Relaxed structures from a DFT study of In on C's site at the coherent twin boundary on (111) in C (Fd-3m)

They can include metastable forms and reference structures, such as a clean host or a free molecule. Learned potentials proposed many of the starting structures, and made any amorphous part.

A guest at one site (C431In, charge -1), relaxed in r2SCAN:
432
Lattice="7.5515 -4.3599 0 0 8.7197 0 0 0 37.0507" pbc="T T T"
C 6.292 -2.179 1.486
C 0.002 0.001 1.483
C 2.517 0 1.489
C 5.032 0.001 1.483
C 7.55 0.001 1.486
C 1.259 2.18 1.489
C 3.775 2.18 1.489
C 6.294 2.181 1.486
C 2.517 4.357 1.483
C 5.035 4.36 1.486
C 1.259 6.538 1.486
C 3.776 6.538 1.486
C 5.034 -2.907 2
C 1.259 -0.727 1.999
C 3.776 -0.727 1.999
C 6.287 -0.723 1.995
C 0 1.453 1.999
C 2.517 1.453 2.005
C 5.034 1.453 1.999
C 1.258 3.633 1.999
C 3.776 3.633 1.999
C 6.299 3.636 1.995
C 0 5.813 2
C 2.517 5.807 1.995
C 5.034 -2.907 3.541
C 7.549 -2.904 3.538
C 3.774 -0.73 3.538
C 6.284 -0.721 3.528
C 2.517 1.453 3.549
C 5.037 1.456 3.538
C 1.255 3.634 3.538
C 3.779 3.634 3.538
C 6.302 3.638 3.528
C 0 5.813 3.541
C 2.517 5.803 3.528
C 1.26 7.99 3.538
C 7.533 -1.442 4.033
C 5.053 2.917 4.033
C 2.517 7.245 4.033
C 6.296 -3.63 4.052
C 5.03 -1.453 4.052
C 1.257 0.726 4.06
C 3.777 0.726 4.06
C 6.29 0.73 4.052
C 2.517 2.908 4.06
C 1.257 5.083 4.052
C 3.777 5.083 4.052
C 0.004 7.267 4.052
C 6.294 -3.627 5.597
C 5.029 -1.456 5.597
C 7.524 -1.437 5.554
C 1.251 0.722 5.603
C 3.783 0.722 5.603
C 6.292 0.732 5.597
C 2.517 2.915 5.603
C 5.062 2.923 5.554
C 1.254 5.083 5.597
C 3.78 5.083 5.597
C 2.517 7.234 5.554
C 0.005 7.264 5.597
C 6.279 -2.174 6.109
C 2.517 -0.066 6.083
C -0.001 0 6.118
C 5.035 0 6.118
C 7.539 0.009 6.109
C 1.202 2.213 6.083
C 3.832 2.213 6.083
C 6.307 2.186 6.109
C 2.517 4.361 6.118
C 5.046 4.369 6.109
C 1.256 6.525 6.109
C 3.778 6.525 6.109
C 2.517 -0.32 7.553
C 0.981 2.34 7.553
C 4.053 2.34 7.553
C 6.24 -2.172 7.673
C 0.003 0.002 7.664
C 5.031 0.002 7.664
C 7.519 0.042 7.673
C 6.345 2.187 7.673
C 2.517 4.356 7.664
C 5.067 4.402 7.673
C 1.239 6.49 7.673
C 3.795 6.49 7.673
C 5.034 -2.907 8.185
C 7.483 -2.872 8.169
C 3.78 -0.803 8.169
C 6.276 -0.717 8.188
In 2.517 1.453 8.233
C 5.103 1.487 8.169
C 6.31 3.643 8.188
C 1.195 3.675 8.169
C 3.84 3.675 8.169
C 0 5.813 8.185
C 2.517 5.794 8.188
C 1.254 7.917 8.169
C 5.034 -2.907 9.77
C 7.547 -2.897 9.774
C 3.769 -0.735 9.774
C 6.287 -0.723 9.766
C 5.038 1.463 9.774
C 1.248 3.632 9.774
C 3.786 3.632 9.774
C 6.298 3.636 9.766
C 0 5.813 9.77
C 2.517 5.807 9.766
C 1.265 7.985 9.774
C 2.517 1.453 10.13
C 6.29 -2.177 10.291
C 0.002 0.001 10.281
C 5.032 0.001 10.281
C 7.547 0 10.291
C 6.295 2.183 10.291
C 2.517 4.357 10.281
C 5.038 4.36 10.291
C 1.26 6.536 10.291
C 3.774 6.536 10.291
C 2.517 -0.019 10.374
C 1.242 2.189 10.374
C 3.792 2.189 10.374
C 6.289 -2.176 11.841
C 0.001 0 11.836
C 5.033 0.001 11.836
C 7.546 0.002 11.841
C 6.297 2.184 11.841
C 2.517 4.359 11.836
C 5.039 4.362 11.841
C 1.259 6.534 11.841
C 3.774 6.534 11.841
C 2.517 -0.038 11.887
C 1.225 2.199 11.887
C 3.809 2.199 11.888
C 6.294 -3.631 12.352
C 5.031 -1.454 12.352
C 7.535 -1.444 12.382
C 1.251 0.722 12.372
C 3.783 0.722 12.372
C 6.292 0.729 12.352
C 2.517 2.915 12.372
C 5.05 2.916 12.382
C 1.257 5.084 12.352
C 3.777 5.084 12.352
C 2.517 7.248 12.382
C 0.002 7.266 12.352
C 6.294 -3.632 13.897
C 5.032 -1.453 13.897
C 7.54 -1.447 13.911
C 1.254 0.724 13.905
C 3.779 0.724 13.905
C 6.291 0.728 13.897
C 2.517 2.911 13.905
C 5.045 2.913 13.911
C 1.258 5.085 13.897
C 3.776 5.085 13.897
C 0.001 7.267 13.897
C 2.517 7.254 13.911
C 5.034 -2.907 14.409
C 7.548 -2.905 14.416
C 3.776 -0.73 14.416
C 6.288 -0.724 14.418
C 2.517 1.453 14.413
C 5.037 1.455 14.416
C 1.255 3.635 14.416
C 3.778 3.635 14.416
C 6.298 3.636 14.418
C 0 5.813 14.409
C 2.517 5.807 14.418
C 1.258 7.99 14.416
C 5.034 -2.907 15.951
C 7.55 -2.906 15.954
C 3.776 -0.728 15.954
C 6.289 -0.725 15.954
C 2.517 1.453 15.952
C 5.035 1.454 15.954
C 1.257 3.634 15.954
C 3.776 3.634 15.954
C 6.296 3.635 15.954
C 0 5.813 15.951
C 2.517 5.809 15.954
C 1.258 7.992 15.954
C 6.291 -2.179 16.465
C 0 0 16.468
C 2.517 -0.001 16.465
C 5.033 0 16.468
C 7.55 0.001 16.465
C 1.258 2.18 16.465
C 3.776 2.18 16.465
C 6.294 2.18 16.465
C 2.517 4.359 16.468
C 5.035 4.36 16.465
C 1.258 6.538 16.465
C 3.775 6.538 16.465
C 6.292 -2.18 18.003
C 0 0 18.005
C 2.517 0 18.003
C 5.033 0 18.005
C 7.551 0 18.003
C 1.258 2.18 18.003
C 3.775 2.18 18.003
C 6.293 2.18 18.003
C 2.517 4.359 18.005
C 5.034 4.36 18.003
C 1.258 6.539 18.003
C 3.775 6.539 18.003
C 6.293 -3.633 18.517
C 2.517 -1.454 18.516
C 5.034 -1.453 18.517
C 1.258 0.727 18.516
C 3.775 0.727 18.516
C 6.292 0.727 18.517
C -0.001 2.907 18.516
C 2.517 2.906 18.516
C 5.034 2.907 18.516
C 1.258 5.086 18.517
C 3.775 5.086 18.517
C 0 7.266 18.517
C 6.292 -3.633 20.054
C 2.517 -1.454 20.054
C 5.034 -1.453 20.054
C 1.258 0.727 20.054
C 3.775 0.727 20.054
C 6.292 0.727 20.054
C -0.001 2.907 20.054
C 2.517 2.906 20.054
C 5.034 2.907 20.054
C 1.258 5.086 20.054
C 3.775 5.086 20.054
C 0 7.266 20.054
C 5.034 -2.907 20.567
C 1.258 -0.727 20.567
C 3.775 -0.727 20.567
C 6.292 -0.727 20.567
C 0 1.453 20.567
C 2.517 1.453 20.567
C 5.034 1.453 20.567
C 1.258 3.633 20.567
C 3.775 3.633 20.567
C 6.292 3.633 20.567
C 0 5.813 20.567
C 2.517 5.813 20.567
C 5.034 -2.907 22.105
C 1.258 -0.727 22.104
C 3.775 -0.727 22.104
C 6.292 -0.727 22.104
C 0 1.453 22.104
C 2.517 1.453 22.105
C 5.034 1.453 22.104
C 1.258 3.633 22.104
C 3.775 3.633 22.104
C 6.292 3.633 22.104
C -0.001 5.813 22.105
C 2.517 5.813 22.104
C 3.775 -2.18 22.617
C 6.292 -2.18 22.617
C 0 0 22.617
C 2.517 0 22.617
C 5.034 0 22.617
C 1.258 2.18 22.617
C 3.775 2.18 22.617
C 6.292 2.18 22.617
C -0.001 4.36 22.617
C 2.517 4.36 22.617
C 5.034 4.36 22.617
C 1.258 6.54 22.617
C 3.775 -2.18 24.155
C 6.292 -2.18 24.155
C 0 0 24.155
C 2.517 0 24.155
C 5.034 0 24.155
C 1.258 2.18 24.155
C 3.775 2.18 24.155
C 6.292 2.18 24.155
C -0.001 4.36 24.155
C 2.517 4.36 24.155
C 5.034 4.36 24.155
C 1.258 6.54 24.155
C 6.292 -3.633 24.668
C 2.517 -1.453 24.668
C 5.034 -1.453 24.668
C 1.258 0.727 24.668
C 3.775 0.727 24.668
C 6.292 0.727 24.668
C -0.001 2.906 24.668
C 2.517 2.906 24.668
C 5.034 2.906 24.668
C 1.258 5.086 24.668
C 3.775 5.086 24.668
C 0 7.266 24.668
C 6.292 -3.633 26.204
C 2.517 -1.453 26.204
C 5.034 -1.453 26.204
C 1.258 0.727 26.204
C 3.775 0.727 26.204
C 6.292 0.727 26.204
C 0 2.906 26.204
C 2.517 2.906 26.204
C 5.034 2.906 26.204
C 1.258 5.086 26.204
C 3.775 5.086 26.204
C 0 7.266 26.204
C 5.034 -2.907 26.72
C 1.258 -0.727 26.72
C 3.775 -0.727 26.72
C 6.292 -0.727 26.72
C 0 1.453 26.72
C 2.517 1.453 26.72
C 5.034 1.453 26.72
C 1.258 3.633 26.72
C 3.775 3.633 26.72
C 6.292 3.633 26.72
C 0 5.813 26.72
C 2.517 5.813 26.72
C 5.034 -2.907 28.282
C 1.258 -0.727 28.282
C 3.775 -0.727 28.282
C 6.292 -0.727 28.282
C 0 1.453 28.282
C 2.517 1.453 28.282
C 5.034 1.453 28.282
C 1.258 3.633 28.282
C 3.775 3.633 28.282
C 6.292 3.633 28.282
C 0 5.813 28.282
C 2.517 5.813 28.282
C 6.292 -3.633 28.799
C 2.517 -1.453 28.799
C 5.034 -1.453 28.799
C 1.258 0.727 28.799
C 3.775 0.727 28.799
C 6.292 0.727 28.799
C 0 2.906 28.799
C 2.517 2.906 28.799
C 5.034 2.906 28.799
C 1.258 5.086 28.799
C 3.775 5.086 28.799
C 0 7.266 28.799
C 6.293 -3.633 30.335
C 2.517 -1.453 30.335
C 5.034 -1.453 30.335
C 1.258 0.727 30.335
C 3.775 0.727 30.335
C 6.293 0.727 30.335
C 0 2.906 30.335
C 2.517 2.906 30.335
C 5.034 2.906 30.335
C 1.258 5.086 30.335
C 3.775 5.086 30.335
C 0 7.266 30.335
C 3.775 -2.18 30.848
C 6.293 -2.18 30.848
C 0 0 30.848
C 2.517 0 30.848
C 5.034 0 30.848
C 1.258 2.18 30.848
C 3.775 2.18 30.848
C 6.293 2.18 30.848
C 0 4.36 30.848
C 2.517 4.36 30.848
C 5.034 4.36 30.848
C 1.258 6.54 30.848
C 3.775 -2.18 32.385
C 6.293 -2.18 32.385
C 0 0 32.385
C 2.517 0 32.385
C 5.034 0 32.385
C 1.258 2.18 32.385
C 3.775 2.18 32.385
C 6.293 2.18 32.385
C 0 4.36 32.385
C 2.517 4.36 32.385
C 5.034 4.36 32.385
C 1.258 6.54 32.385
C 5.034 -2.907 32.898
C 1.258 -0.727 32.898
C 3.775 -0.727 32.898
C 6.293 -0.727 32.898
C 0 1.453 32.898
C 2.517 1.453 32.898
C 5.034 1.453 32.898
C 1.258 3.633 32.898
C 3.775 3.633 32.898
C 6.293 3.633 32.898
C 0 5.813 32.898
C 2.517 5.813 32.898
C 5.034 -2.907 34.436
C 1.258 -0.727 34.436
C 3.775 -0.727 34.436
C 6.293 -0.727 34.436
C 0 1.453 34.436
C 2.517 1.453 34.435
C 5.034 1.453 34.436
C 1.258 3.633 34.436
C 3.776 3.633 34.436
C 6.293 3.633 34.436
C 0 5.813 34.436
C 2.517 5.813 34.436
C 6.293 -3.633 34.948
C 2.517 -1.453 34.949
C 5.034 -1.453 34.948
C 1.259 0.727 34.948
C 3.775 0.727 34.948
C 6.293 0.727 34.948
C 0 2.906 34.949
C 2.517 2.906 34.948
C 5.034 2.906 34.949
C 1.258 5.086 34.948
C 3.776 5.086 34.948
C 0 7.266 34.948
C 6.293 -3.633 36.486
C 2.517 -1.453 36.487
C 5.034 -1.453 36.486
C 1.259 0.727 36.486
C 3.775 0.727 36.486
C 6.293 0.727 36.486
C 0 2.906 36.487
C 2.517 2.906 36.486
C 5.034 2.906 36.487
C 1.258 5.086 36.486
C 3.776 5.086 36.486
C 0 7.266 36.486
C 3.776 -2.18 36.999
C 6.292 -2.18 36.999
C 0.001 0.001 36.997
C 2.517 0 37
C 5.033 0.001 36.997
C 1.259 2.18 37
C 3.775 2.18 37
C 6.293 2.18 36.999
C 0 4.36 36.999
C 2.517 4.358 36.997
C 5.034 4.36 36.999
C 1.258 6.539 36.999

A guest at one site (C431In, charge -1), relaxed in r2SCAN:
432
Lattice="7.5515 -4.3599 0 0 8.7197 0 0 0 37.0507" pbc="T T T"
C 3.772 -2.177 1.48
C 6.29 -2.178 1.483
C 0 0 1.487
C 2.52 0.001 1.483
C 5.034 0 1.488
C 1.261 2.182 1.483
C 3.78 2.182 1.48
C 6.293 2.177 1.483
C 0 4.355 1.48
C 2.517 4.36 1.488
C 5.031 4.361 1.483
C 1.259 6.537 1.483
C 5.024 -2.901 1.988
C 1.263 -0.729 1.995
C 3.776 -0.726 2.001
C 6.292 -0.727 2.001
C 0 1.458 1.995
C 2.528 1.459 1.988
C 5.035 1.453 2.001
C 1.259 3.633 2.001
C 3.776 3.634 2.001
C 6.289 3.631 1.995
C 0 5.801 1.988
C 2.517 5.813 2.001
C 5.02 -2.898 3.517
C 1.267 -0.731 3.529
C 3.777 -0.726 3.546
C 6.292 -0.727 3.546
C 0 1.462 3.529
C 2.532 1.462 3.517
C 5.035 1.452 3.546
C 1.26 3.633 3.546
C 3.775 3.634 3.546
C 6.285 3.629 3.529
C 0 5.796 3.517
C 2.517 5.812 3.546
C 6.26 -3.614 4.014
C 1.292 0.746 4.014
C 0 7.228 4.014
C 2.521 -1.455 4.06
C 5.033 -1.452 4.057
C 3.778 0.728 4.057
C 6.293 0.725 4.057
C 0 2.911 4.06
C 2.519 2.908 4.057
C 5.031 2.905 4.06
C 1.259 5.084 4.057
C 3.774 5.088 4.057
C 6.279 -3.625 5.532
C 1.273 0.735 5.532
C 0 7.25 5.532
C 2.523 -1.457 5.612
C 5.038 -1.454 5.609
C 3.774 0.724 5.609
C 6.292 0.73 5.609
C 0 2.914 5.612
C 2.514 2.906 5.609
C 5.028 2.903 5.612
C 1.26 5.09 5.609
C 3.778 5.084 5.609
C 0 0 5.772
C 3.785 -2.185 6.13
C 6.298 -2.172 6.125
C 2.521 -0.008 6.125
C 5.035 0 6.124
C 1.253 2.188 6.125
C 3.767 2.175 6.13
C 6.284 2.181 6.125
C 0 4.371 6.13
C 2.517 4.36 6.124
C 5.03 4.351 6.125
C 1.268 6.541 6.125
C 3.792 -2.189 7.684
C 6.284 -2.108 7.706
In 0 0 7.672
C 2.584 -0.028 7.706
C 5.035 0 7.677
C 6.235 2.136 7.706
C 3.76 2.171 7.684
C 1.268 2.252 7.706
C 4.967 4.331 7.706
C 0 4.378 7.684
C 2.517 4.36 7.677
C 1.317 6.496 7.706
C 5.037 -2.908 8.213
C 3.831 -0.729 8.194
C 6.268 -0.678 8.194
C 5.005 1.407 8.194
C 2.515 1.452 8.213
C 3.721 3.63 8.194
C 1.284 3.682 8.194
C 0 5.816 8.213
C 2.547 5.767 8.194
C 1.551 -0.895 8.342
C 0 1.791 8.342
C 6.001 3.464 8.342
C 5.039 -2.909 9.787
C 1.318 -0.761 9.818
C 3.793 -0.728 9.78
C 6.286 -0.711 9.78
C 5.024 1.439 9.78
C 0 1.522 9.818
C 2.513 1.451 9.787
C 1.266 3.649 9.78
C 3.759 3.632 9.78
C 6.234 3.599 9.818
C 0 5.818 9.787
C 2.527 5.799 9.78
C 3.781 -2.183 10.297
C 6.285 -2.161 10.323
C 0 0 10.303
C 2.537 -0.003 10.323
C 5.034 0 10.305
C 1.266 2.199 10.323
C 3.771 2.177 10.297
C 6.281 2.164 10.323
C 0 4.366 10.297
C 2.517 4.36 10.305
C 5.014 4.357 10.323
C 1.271 6.524 10.323
C 3.776 -2.18 11.844
C 0 0 11.837
C 5.034 0 11.848
C 3.776 2.18 11.844
C 0 4.36 11.844
C 2.517 4.36 11.848
C 6.285 -2.172 11.852
C 2.528 0.003 11.852
C 1.266 2.188 11.852
C 6.29 2.169 11.852
C 5.024 4.363 11.852
C 1.262 6.529 11.852
C 6.29 -3.632 12.356
C 2.52 -1.455 12.361
C 5.031 -1.451 12.364
C 1.262 0.728 12.356
C 3.779 0.728 12.364
C 6.293 0.723 12.364
C 0 2.909 12.361
C 2.521 2.909 12.364
C 5.032 2.905 12.361
C 1.259 5.083 12.364
C 3.772 5.088 12.364
C 0 7.263 12.356
C 6.292 -3.633 13.896
C 2.518 -1.454 13.899
C 5.032 -1.452 13.901
C 1.259 0.727 13.896
C 3.778 0.728 13.901
C 6.293 0.724 13.901
C 0 2.908 13.899
C 2.52 2.908 13.901
C 5.034 2.906 13.899
C 1.258 5.084 13.901
C 3.774 5.088 13.901
C 0 7.266 13.896
C 5.034 -2.906 14.412
C 1.259 -0.727 14.409
C 3.776 -0.726 14.413
C 6.293 -0.727 14.413
C 0 1.453 14.409
C 2.518 1.454 14.412
C 5.035 1.453 14.413
C 1.259 3.633 14.413
C 3.776 3.634 14.413
C 6.293 3.633 14.409
C 0 5.812 14.412
C 2.517 5.813 14.413
C 5.034 -2.907 15.95
C 1.259 -0.727 15.948
C 0 1.453 15.948
C 2.517 1.453 15.95
C 6.293 3.633 15.948
C 0 5.813 15.95
C 3.775 -0.726 15.951
C 6.293 -0.727 15.951
C 5.035 1.453 15.951
C 1.259 3.633 15.951
C 3.776 3.634 15.951
C 2.517 5.813 15.951
C 3.776 -2.18 16.463
C 6.293 -2.18 16.462
C 0 0 16.461
C 2.517 0 16.462
C 5.034 0 16.463
C 1.259 2.18 16.462
C 3.776 2.18 16.463
C 6.293 2.18 16.462
C 0 4.36 16.463
C 2.517 4.36 16.463
C 5.035 4.36 16.462
C 1.258 6.54 16.462
C 3.776 -2.18 18
C 6.293 -2.18 18
C 0 0 18
C 2.517 0 18
C 5.034 0 18.001
C 1.259 2.18 18
C 3.776 2.18 18
C 6.293 2.18 18
C 0 4.36 18
C 2.517 4.36 18.001
C 5.035 4.36 18
C 1.259 6.54 18
C 6.293 -3.633 18.513
C 2.517 -1.453 18.513
C 5.035 -1.453 18.513
C 1.259 0.727 18.513
C 3.776 0.727 18.513
C 6.293 0.727 18.513
C 0 2.906 18.513
C 2.517 2.907 18.513
C 5.035 2.907 18.513
C 1.259 5.087 18.513
C 3.776 5.087 18.513
C 0 7.267 18.513
C 6.293 -3.633 20.051
C 2.517 -1.453 20.051
C 5.035 -1.453 20.051
C 1.259 0.727 20.051
C 3.776 0.727 20.051
C 6.293 0.727 20.051
C 0 2.907 20.051
C 2.517 2.907 20.051
C 5.034 2.907 20.051
C 1.259 5.087 20.051
C 3.776 5.087 20.051
C 0 7.267 20.051
C 5.035 -2.907 20.564
C 1.259 -0.727 20.564
C 3.776 -0.727 20.564
C 6.293 -0.727 20.564
C 0 1.453 20.564
C 2.517 1.453 20.564
C 5.034 1.453 20.564
C 1.259 3.633 20.564
C 3.776 3.633 20.564
C 6.293 3.633 20.564
C 0 5.813 20.564
C 2.517 5.813 20.564
C 5.034 -2.907 22.101
C 1.259 -0.727 22.101
C 3.776 -0.727 22.101
C 6.293 -0.727 22.101
C 0 1.453 22.101
C 2.517 1.453 22.101
C 5.034 1.453 22.101
C 1.259 3.633 22.101
C 3.776 3.633 22.101
C 6.293 3.633 22.101
C 0 5.813 22.101
C 2.517 5.813 22.101
C 3.776 -2.18 22.614
C 6.293 -2.18 22.614
C 0 0 22.614
C 2.517 0 22.614
C 5.034 0 22.614
C 1.259 2.18 22.614
C 3.776 2.18 22.614
C 6.293 2.18 22.614
C 0 4.36 22.614
C 2.517 4.36 22.614
C 5.034 4.36 22.614
C 1.259 6.54 22.614
C 3.776 -2.18 24.152
C 6.293 -2.18 24.152
C 0 0 24.152
C 2.517 0 24.152
C 5.034 0 24.152
C 1.259 2.18 24.152
C 3.776 2.18 24.152
C 6.293 2.18 24.152
C 0 4.36 24.152
C 2.517 4.36 24.152
C 5.034 4.36 24.152
C 1.259 6.54 24.152
C 6.293 -3.633 24.665
C 2.517 -1.453 24.665
C 5.034 -1.453 24.665
C 1.259 0.727 24.665
C 3.776 0.727 24.665
C 6.293 0.727 24.665
C 0 2.907 24.665
C 2.517 2.907 24.665
C 5.034 2.907 24.665
C 1.259 5.087 24.665
C 3.776 5.087 24.665
C 0 7.266 24.665
C 6.293 -3.633 26.201
C 2.517 -1.453 26.201
C 5.034 -1.453 26.201
C 1.259 0.727 26.201
C 3.776 0.727 26.201
C 6.293 0.727 26.201
C 0 2.907 26.201
C 2.517 2.907 26.201
C 5.034 2.907 26.201
C 1.259 5.087 26.201
C 3.776 5.087 26.201
C 0 7.266 26.201
C 5.034 -2.907 26.717
C 1.259 -0.727 26.717
C 3.776 -0.727 26.717
C 6.293 -0.727 26.717
C 0 1.453 26.717
C 2.517 1.453 26.717
C 5.034 1.453 26.717
C 1.259 3.633 26.717
C 3.776 3.633 26.717
C 6.293 3.633 26.717
C 0 5.813 26.717
C 2.517 5.813 26.717
C 5.034 -2.907 28.279
C 1.259 -0.727 28.279
C 3.776 -0.727 28.279
C 6.293 -0.727 28.279
C 0 1.453 28.279
C 2.517 1.453 28.279
C 5.034 1.453 28.279
C 1.259 3.633 28.279
C 3.776 3.633 28.279
C 6.293 3.633 28.279
C 0 5.813 28.279
C 2.517 5.813 28.279
C 6.293 -3.633 28.796
C 2.517 -1.453 28.796
C 5.034 -1.453 28.796
C 1.259 0.727 28.796
C 3.776 0.727 28.796
C 6.293 0.727 28.796
C 0 2.907 28.796
C 2.517 2.907 28.796
C 5.034 2.907 28.796
C 1.259 5.087 28.796
C 3.776 5.087 28.796
C 0 7.266 28.796
C 6.293 -3.633 30.332
C 2.517 -1.453 30.332
C 5.034 -1.453 30.332
C 1.259 0.727 30.332
C 3.776 0.727 30.332
C 6.293 0.727 30.332
C 0 2.907 30.332
C 2.517 2.907 30.332
C 5.034 2.907 30.332
C 1.259 5.087 30.332
C 3.776 5.087 30.332
C 0 7.266 30.332
C 3.776 -2.18 30.845
C 6.293 -2.18 30.845
C 0 0 30.845
C 2.517 0 30.845
C 5.034 0 30.845
C 1.259 2.18 30.845
C 3.776 2.18 30.845
C 6.293 2.18 30.845
C 0 4.36 30.845
C 2.517 4.36 30.845
C 5.034 4.36 30.845
C 1.259 6.54 30.845
C 3.776 -2.18 32.383
C 6.293 -2.18 32.383
C 0 0 32.382
C 2.517 0 32.383
C 5.034 0 32.382
C 1.259 2.18 32.383
C 3.776 2.18 32.383
C 6.293 2.18 32.383
C 0 4.36 32.383
C 2.517 4.36 32.382
C 5.035 4.36 32.383
C 1.259 6.54 32.383
C 5.034 -2.907 32.895
C 1.259 -0.726 32.895
C 3.776 -0.727 32.895
C 6.293 -0.727 32.895
C 0 1.453 32.895
C 2.517 1.453 32.895
C 5.035 1.453 32.895
C 1.259 3.633 32.895
C 3.776 3.633 32.895
C 6.293 3.633 32.895
C 0 5.813 32.895
C 2.517 5.813 32.895
C 5.034 -2.906 34.434
C 1.258 -0.726 34.433
C 3.776 -0.726 34.433
C 6.293 -0.727 34.433
C 0 1.453 34.433
C 2.517 1.453 34.434
C 5.035 1.453 34.433
C 1.259 3.633 34.433
C 3.776 3.633 34.433
C 6.293 3.633 34.433
C 0 5.813 34.434
C 2.517 5.813 34.433
C 6.293 -3.633 34.946
C 2.517 -1.453 34.945
C 5.034 -1.453 34.946
C 1.259 0.727 34.946
C 3.776 0.727 34.946
C 6.293 0.726 34.946
C 0 2.906 34.945
C 2.518 2.907 34.946
C 5.035 2.907 34.945
C 1.259 5.086 34.946
C 3.775 5.087 34.946
C 0 7.266 34.946
C 6.293 -3.633 36.485
C 2.517 -1.453 36.482
C 5.033 -1.453 36.484
C 1.259 0.727 36.485
C 3.777 0.727 36.484
C 6.293 0.725 36.484
C 0 2.906 36.482
C 2.518 2.907 36.484
C 5.035 2.907 36.482
C 1.259 5.085 36.484
C 3.775 5.087 36.484
C 0 7.266 36.485
C 3.773 -2.178 36.995
C 6.292 -2.179 36.996
C 0 0 36.999
C 2.519 0 36.996
C 5.034 0 36.998
C 1.26 2.181 36.996
C 3.779 2.182 36.995
C 6.293 2.179 36.996
C 0 4.356 36.995
C 2.517 4.36 36.998
C 5.033 4.36 36.996
C 1.259 6.539 36.996
